Relaxed surfaces of ScNb4B6P2 (P-6m2)

Miller indices refer to the conventional cell with roughly a = 3.2 Å, c = 16.9 Å. A slab's termination, or an adsorbate's site, needn't be the most stable one. Unless it was free, the lattice is the bulk crystal's, which may come from another functional.

A (0001) slab (12 B, 8 Nb, 4 P and 2 Sc atoms), relaxed in r2SCAN with the first 12 atoms held:
26
Lattice="3.1723 0 0 0 5.4945 0 0 0 31.8019" pbc="T T F"
Sc 0 0 12.561
Sc 1.586 2.747 12.561
B 1.586 0.916 14.311
B 0 1.832 14.305
B 0 3.663 14.311
B 1.586 4.579 14.305
Nb 0 0 15.948
Nb 1.586 2.747 15.948
P 0 1.832 17.673
P 1.586 4.579 17.673
Nb 0 0 19.425
Nb 1.586 2.747 19.425
P 1.586 4.469 7.481
Nb 0 0.004 9.159
Nb 1.586 2.771 9.206
B 1.586 0.914 10.773
B 0 1.839 10.801
B 0 3.669 10.787
B 1.586 4.578 10.822
B 1.586 0.927 21.042
B 0 1.834 21.003
B 0 3.662 21.038
B 1.586 4.592 21.015
Nb 0 0.032 22.559
Nb 1.586 2.756 22.585
P 0 1.747 24.299

A (0001) slab (6 B, 4 Nb, 2 P and 1 Sc atoms), relaxed in r2SCAN with the first 5 atoms held:
13
Lattice="3.1723 0 0 -1.5861 2.7473 0 0 0 30.0493" pbc="T T F"
P 0 1.832 12.377
Nb 0 0 14.101
B 1.586 0.916 15.738
B 0 1.832 15.744
Sc 0 0 17.488
Nb 0 0 7.531
B 1.586 0.916 9.004
B 0 1.832 9.013
Nb 0 0 10.621
B 0 1.832 19.226
B 1.586 0.916 19.274
Nb 0 0 20.866
P 0 1.832 22.761

A (10-15) slab (30 B, 20 Nb, 10 P and 5 Sc atoms), relaxed in r2SCAN with the first 21 atoms held:
65
Lattice="3.1723 0 0 1.5861 21.7798 0 0 0 24.2101" pbc="T T F"
B 3.172 1.938 10.327
B 3.172 10.604 10.289
B 1.586 15.052 10.364
B 3.172 0.783 11.748
P 1.586 5.107 11.722
B 3.172 9.453 11.714
B 1.586 13.893 11.782
P 3.172 18.238 11.774
Nb 1.586 2.592 12.038
Nb 3.172 7.023 12.099
Sc 1.586 11.384 12.103
Nb 3.172 15.745 12.108
Nb 1.586 20.176 12.168
B 1.586 8.871 12.421
B 1.586 0.205 12.459
B 3.172 13.319 12.496
B 1.586 7.72 13.846
P 3.172 3.374 13.854
B 3.172 12.16 13.914
P 1.586 16.505 13.906
B 3.172 20.83 13.88
P 1.586 8.63 7.319
P 3.172 21.764 7.37
B 3.172 4.29 7.603
B 3.172 12.87 7.653
B 1.586 17.431 7.686
Nb 1.586 6.035 7.832
Sc 1.586 14.781 7.807
Nb 3.172 10.491 7.95
Nb 3.172 19.139 7.9
Nb 3.172 1.875 7.971
B 1.586 3.679 8.013
B 1.586 12.31 8.115
B 3.172 16.79 8.181
B 1.586 2.53 9.632
P 3.172 6.82 9.556
B 1.586 11.167 9.617
B 3.172 15.613 9.634
P 1.586 19.97 9.612
Nb 3.172 4.329 9.935
Nb 1.586 8.754 9.916
Nb 1.586 0.143 9.968
Sc 3.172 13.1 10.034
Nb 1.586 17.465 9.996
Nb 3.172 0.854 14.232
Nb 1.586 5.317 14.171
Sc 3.172 9.654 14.168
Nb 3.172 18.452 14.248
Nb 1.586 14.024 14.311
B 3.172 7.148 14.563
B 1.586 11.607 14.588
B 1.586 20.236 14.606
B 3.172 5.967 15.988
B 1.586 10.429 16.13
Nb 3.172 3.591 16.247
Nb 3.172 12.189 16.214
Nb 3.172 20.792 16.216
P 1.586 1.533 16.263
Nb 1.586 16.711 16.307
B 1.586 19.068 16.252
Sc 1.586 7.938 16.385
P 3.172 14.673 16.364
B 1.586 5.273 16.464
B 3.172 9.867 16.566
B 3.172 18.427 16.624

A (1 1 -2 10) slab (54 B, 36 Nb, 18 P and 9 Sc atoms), relaxed in r2SCAN:
117
Lattice="5.4945 0 0 0 23.1788 0 0 0 24.2939" pbc="T T F"
P 4.616 9.823 7.223
P 4.593 0.564 7.36
Nb 5.479 7.304 7.538
B 0.838 5.139 7.582
B 4.628 5.115 7.597
Sc 5.487 16.669 7.611
Nb 5.449 2.886 7.686
Nb 5.441 12.131 7.696
B 0.83 14.29 7.714
B 4.687 14.304 7.719
Nb 5.476 21.214 7.682
B 0.84 19.084 7.814
B 4.618 19.071 7.812
P 1.955 8.621 8.384
B 1.834 3.976 8.501
B 3.63 4.005 8.5
P 1.916 22.594 8.543
Nb 2.726 6.218 8.566
B 1.847 13.177 8.563
B 3.66 13.201 8.593
Nb 2.793 10.954 8.69
Sc 2.746 15.57 8.702
B 1.797 17.93 8.741
Nb 2.715 20.173 8.745
Nb 2.785 1.769 8.765
B 3.672 17.944 8.755
P 4.581 7.51 9.716
Nb 0.037 9.851 9.707
Nb 0.027 0.657 9.839
B 0.916 2.918 9.8
B 4.577 2.909 9.837
Nb 5.482 5.143 9.795
B 0.911 12.125 9.816
B 4.592 12.138 9.836
B 0.908 16.864 9.95
B 4.566 16.85 9.943
P 4.577 21.485 9.862
Sc 0 14.499 9.972
Nb 5.484 19.121 9.987
Nb 2.727 4.057 10.882
P 1.841 6.421 10.885
Nb 2.737 8.764 10.88
B 1.837 11.04 10.92
B 3.662 11.036 10.909
B 1.825 1.812 10.98
B 3.657 1.811 10.963
Sc 2.748 13.407 11.012
Nb 2.739 18.037 11.049
Nb 2.727 22.764 11.028
B 1.828 15.765 11.076
B 3.66 15.773 11.091
P 1.852 20.404 11.063
B 0.916 9.943 12.027
B 4.577 9.951 12.031
B 0.908 0.735 12.147
B 4.575 0.735 12.147
Nb 5.492 2.971 12.056
P 4.539 5.344 12.057
Nb 0.002 7.696 12.063
Sc 0.005 12.325 12.147
Nb 0.002 16.953 12.231
P 4.539 19.306 12.237
Nb 5.492 21.679 12.237
B 0.916 14.706 12.267
B 4.577 14.699 12.263
P 1.852 4.246 13.231
Nb 2.739 6.612 13.245
B 1.828 8.885 13.218
B 3.66 8.877 13.203
Nb 2.727 1.885 13.266
Sc 2.748 11.243 13.282
B 1.825 22.838 13.314
B 3.657 22.839 13.331
B 1.837 13.61 13.373
B 3.662 13.614 13.384
Nb 2.737 15.886 13.414
P 1.841 18.229 13.409
Nb 2.727 20.592 13.412
Nb 5.484 5.529 14.307
B 0.908 7.786 14.344
Sc 0 10.151 14.321
P 4.577 3.165 14.432
B 4.566 7.799 14.351
Nb 0.027 0.814 14.455
B 0.911 12.525 14.477
B 4.592 12.511 14.458
Nb 5.482 19.506 14.499
B 0.916 21.731 14.494
B 4.577 21.741 14.457
Nb 0.037 14.799 14.587
P 4.581 17.14 14.578
Nb 2.715 4.477 15.549
B 3.672 6.706 15.539
Nb 2.785 22.881 15.529
B 1.797 6.72 15.553
Sc 2.746 9.08 15.592
Nb 2.793 13.695 15.604
B 3.66 11.449 15.701
B 1.847 11.473 15.731
Nb 2.726 18.431 15.728
P 1.916 2.056 15.751
B 3.63 20.645 15.794
B 1.834 20.673 15.793
P 1.955 16.028 15.91
B 0.84 5.566 16.48
B 4.618 5.579 16.482
Nb 5.476 3.436 16.612
B 4.687 10.346 16.575
B 0.83 10.36 16.58
Nb 5.441 12.519 16.598
Nb 5.449 21.764 16.608
Sc 5.487 7.981 16.682
B 0.838 19.511 16.712
B 4.628 19.535 16.697
Nb 5.479 17.346 16.756
P 4.593 0.907 16.934
P 4.616 14.827 17.071

A (10-13) slab (30 B, 20 Nb, 10 P and 5 Sc atoms), relaxed in r2SCAN with the first 23 atoms held:
65
Lattice="3.1723 0 0 1.5861 18.8043 0 0 0 26.8143" pbc="T T F"
B 3.172 6.793 11.316
Nb 1.586 4.965 11.443
P 3.172 2.989 11.498
B 1.586 14.021 11.783
Nb 3.172 12.148 11.889
P 1.586 10.196 11.956
Nb 3.172 0.636 12.389
B 3.172 17.562 12.492
Nb 1.586 7.818 12.834
B 3.172 5.991 12.962
B 1.586 17.166 13.317
B 1.586 13.223 13.432
Sc 3.172 15.192 13.373
B 1.586 5.589 13.785
Nb 3.172 3.761 13.913
P 1.586 1.785 13.967
B 3.172 12.817 14.253
P 3.172 8.992 14.426
Nb 1.586 10.944 14.358
Nb 3.172 18.236 14.858
B 1.586 16.358 14.961
Nb 3.172 6.614 15.304
B 1.586 4.786 15.431
Nb 3.173 2.782 7.539
B 1.586 1.138 7.706
Nb 1.586 10.034 7.985
B 3.172 8.344 8.116
B 3.172 0.673 8.35
Sc 3.172 17.504 8.455
B 1.586 7.887 8.667
B 1.586 15.593 8.711
P 1.586 4.204 8.847
Nb 3.172 6.178 9.047
P 3.172 11.438 9.291
B 3.172 15.176 9.28
Nb 1.586 13.43 9.506
Nb 1.586 1.832 9.936
B 1.586 18.729 10.031
Nb 3.172 9.044 10.366
B 1.586 7.186 10.517
B 3.172 18.356 10.843
B 3.172 14.4 11.012
Sc 1.586 16.395 10.974
Sc 1.586 13.986 15.775
B 3.172 16.002 15.785
B 3.172 12.025 15.908
Nb 1.586 2.56 16.316
B 3.172 4.39 16.297
P 3.172 0.581 16.463
B 1.586 11.613 16.73
Nb 3.172 9.748 16.76
P 1.586 7.78 16.916
B 3.172 15.151 17.446
Nb 1.586 17.016 17.423
Nb 1.586 5.401 17.883
B 3.172 3.573 17.992
B 1.586 14.727 18.044
Sc 3.172 12.826 18.32
B 1.586 10.787 18.377
B 1.586 3.067 18.624
Nb 3.172 1.316 18.742
B 3.172 10.223 19.009
P 3.172 18.174 19.11
Nb 1.587 8.519 19.186
P 3.173 6.547 19.588

A (20-25) slab (54 B, 36 Nb, 18 P and 9 Sc atoms), relaxed in r2SCAN with the first 42 atoms held:
117
Lattice="3.1723 0 0 1.5861 36.4882 0 0 0 27.82" pbc="T T F"
B 1.586 17.624 12.348
B 3.172 24.867 12.326
B 1.586 32.109 12.303
Nb 3.172 1.069 12.54
Nb 1.586 8.265 12.499
Sc 3.172 15.659 12.538
Nb 3.172 30.248 12.535
Nb 1.586 23.052 12.577
B 3.172 6.45 12.75
B 1.586 13.698 12.73
P 1.586 28.306 12.735
P 3.172 21.083 12.765
B 3.172 35.691 12.77
B 1.586 6.106 13.598
B 3.172 13.348 13.576
B 1.586 35.351 13.621
Nb 3.172 4.29 13.849
Nb 1.586 11.486 13.808
Nb 3.172 18.796 13.813
Nb 1.586 25.992 13.772
Sc 3.172 33.385 13.81
P 1.586 2.322 14.038
P 3.172 9.544 14.007
B 1.586 16.93 14.043
B 3.172 24.177 14.022
B 1.586 31.425 14.002
B 3.172 31.075 14.848
B 3.172 16.59 14.893
B 1.586 23.833 14.871
Nb 3.172 7.231 15.044
Nb 1.586 0.035 15.085
Sc 1.586 14.624 15.083
Nb 3.172 22.017 15.122
Nb 1.586 29.213 15.08
B 1.586 5.416 15.295
B 3.172 12.664 15.275
P 1.586 20.049 15.31
P 3.172 27.271 15.28
B 1.586 34.657 15.315
B 3.172 5.071 16.143
B 1.586 12.314 16.121
B 3.172 34.317 16.166
Nb 3.172 2.851 7.535
B 1.586 1.227 7.828
B 3.172 8.361 7.958
B 1.586 8.169 8.421
B 3.172 0.813 8.51
P 1.586 4.372 8.739
Sc 3.172 35.345 8.747
Nb 3.172 6.363 8.807
Nb 3.172 20.624 8.82
Nb 1.586 27.875 8.781
B 3.172 26.198 9.029
B 1.586 18.994 9.101
B 1.586 33.463 9.134
B 1.586 25.782 9.613
B 3.172 33.085 9.729
B 3.172 18.577 9.774
Nb 1.586 2.083 10
Nb 3.172 9.213 9.961
Sc 1.586 16.619 9.993
P 1.586 22.123 10.03
P 3.172 29.36 9.993
Nb 3.172 24.101 10.105
Nb 1.586 31.359 10.074
B 3.172 0.192 10.234
B 1.586 7.452 10.218
B 3.172 14.717 10.355
B 3.172 7.137 11.018
B 1.586 14.344 10.954
B 3.172 36.367 11.071
Nb 3.172 27.049 11.226
Nb 1.586 5.303 11.296
P 1.586 10.658 11.288
Nb 3.172 12.613 11.327
Nb 1.586 19.831 11.283
Sc 1.586 34.42 11.336
P 3.172 3.363 11.478
B 3.172 17.938 11.502
B 1.586 25.206 11.503
B 3.172 32.434 11.508
Nb 1.586 3.249 16.325
Nb 3.172 10.454 16.281
Nb 3.172 24.941 16.32
Sc 1.586 32.337 16.29
Nb 1.586 17.735 16.44
P 3.172 1.285 16.609
P 1.586 8.499 16.569
B 3.172 15.895 16.637
B 1.586 23.131 16.608
B 3.172 30.393 16.556
B 1.586 15.529 17.276
B 1.586 30.043 17.404
B 3.172 22.775 17.479
Sc 3.172 13.606 17.64
Nb 1.586 20.912 17.574
Nb 3.172 28.183 17.56
Nb 1.586 6.186 17.693
Nb 1.586 35.47 17.724
B 1.586 11.593 17.832
B 3.172 4.375 17.918
P 1.586 26.23 17.851
B 3.172 33.609 17.877
P 3.172 19.037 18.034
B 3.172 11.071 18.497
B 1.586 33.232 18.506
B 1.586 3.914 18.584
Nb 3.172 2.177 18.831
Nb 1.586 9.385 18.789
Nb 1.586 24.03 18.845
Sc 3.172 31.355 18.91
B 1.586 29.329 19.106
P 1.586 0.257 19.325
P 3.172 7.443 19.315
B 3.172 28.824 19.772
Nb 1.586 27.147 20.075
P 3.172 25.147 20.484

A (10-12) slab (24 B, 16 Nb, 8 P and 4 Sc atoms), relaxed in r2SCAN with the first 20 atoms held:
52
Lattice="3.1723 0 0 0 17.7726 0 0 0 26.2069" pbc="T T F"
Nb 1.586 5.678 11.138
B 1.586 0.248 11.298
P 0 3.728 11.467
Sc 0 16.074 11.628
B 1.586 14.132 11.96
Nb 1.586 8.697 12.119
B 0 6.905 12.499
Nb 0 1.522 12.675
B 0 13.844 12.829
B 1.586 17.45 13.038
Nb 1.586 12.004 13.194
B 1.586 6.621 13.37
P 0 10.081 13.532
Nb 0 4.829 13.75
B 0 17.172 13.911
P 1.586 2.879 14.079
Sc 1.586 15.225 14.241
B 0 13.283 14.573
Nb 0 7.848 14.732
B 1.586 6.055 15.112
Nb 0 3.016 7.573
B 1.586 1.405 7.959
B 1.586 8.239 8.317
Nb 0 6.618 8.58
B 0 1.032 8.664
P 1.586 4.596 8.684
Sc 1.586 16.855 9.021
Nb 0 9.415 9.482
B 0 14.977 9.518
B 1.586 7.714 9.976
Nb 1.586 2.381 10.079
B 1.586 14.644 10.14
B 0 0.505 10.427
Nb 0 12.939 10.64
P 1.586 10.975 10.739
B 0 7.458 10.779
Nb 1.586 0.674 15.373
B 1.586 12.978 15.452
Nb 0 11.132 15.736
B 0 16.608 15.707
B 0 5.78 15.938
P 1.586 9.179 16.201
Nb 1.586 3.965 16.426
B 1.586 16.269 16.356
P 0 1.974 16.907
Sc 0 14.394 16.865
B 1.586 12.377 17.186
B 0 5.263 17.548
Nb 1.586 6.906 17.453
B 0 11.905 17.901
Nb 1.586 10.25 18.338
P 0 8.382 18.994

A (0001) slab (18 B, 12 Nb, 6 P and 3 Sc atoms), relaxed in r2SCAN with the first 15 atoms held:
39
Lattice="5.4945 0 0 2.7473 4.7584 0 0 0 30.0493" pbc="T T F"
P 1.832 0 12.377
P 4.579 1.586 12.377
P 1.832 3.172 12.377
Nb 0 0 14.101
Nb 2.747 1.586 14.101
Nb 5.495 3.172 14.101
B 1.832 0 15.744
B 3.663 0 15.738
B 0.916 1.586 15.738
B 4.579 1.586 15.744
B 1.832 3.172 15.744
B 3.663 3.172 15.738
Sc 0 0 17.488
Sc 2.747 1.586 17.488
Sc 5.495 3.172 17.488
Nb 5.493 0 7.531
Nb 2.746 1.586 7.531
Nb 5.493 3.172 7.531
B 1.831 0 9.012
B 3.662 0 9.003
B 4.578 1.586 9.013
B 6.409 1.586 9.003
B 3.662 3.172 9.003
B 7.325 3.172 9.012
Nb 5.493 0 10.621
Nb 2.746 1.586 10.621
Nb 5.493 3.172 10.621
B 1.83 0.007 19.218
B 0.922 1.586 19.221
B 1.83 3.165 19.218
B 4.588 1.586 19.274
B 3.655 3.174 19.254
B 6.402 4.756 19.254
Nb 5.526 3.204 20.844
Nb 2.779 4.727 20.844
Nb 2.656 1.586 20.909
P 2.021 3.254 22.737
P 4.769 4.677 22.737
P 6.077 1.586 22.82
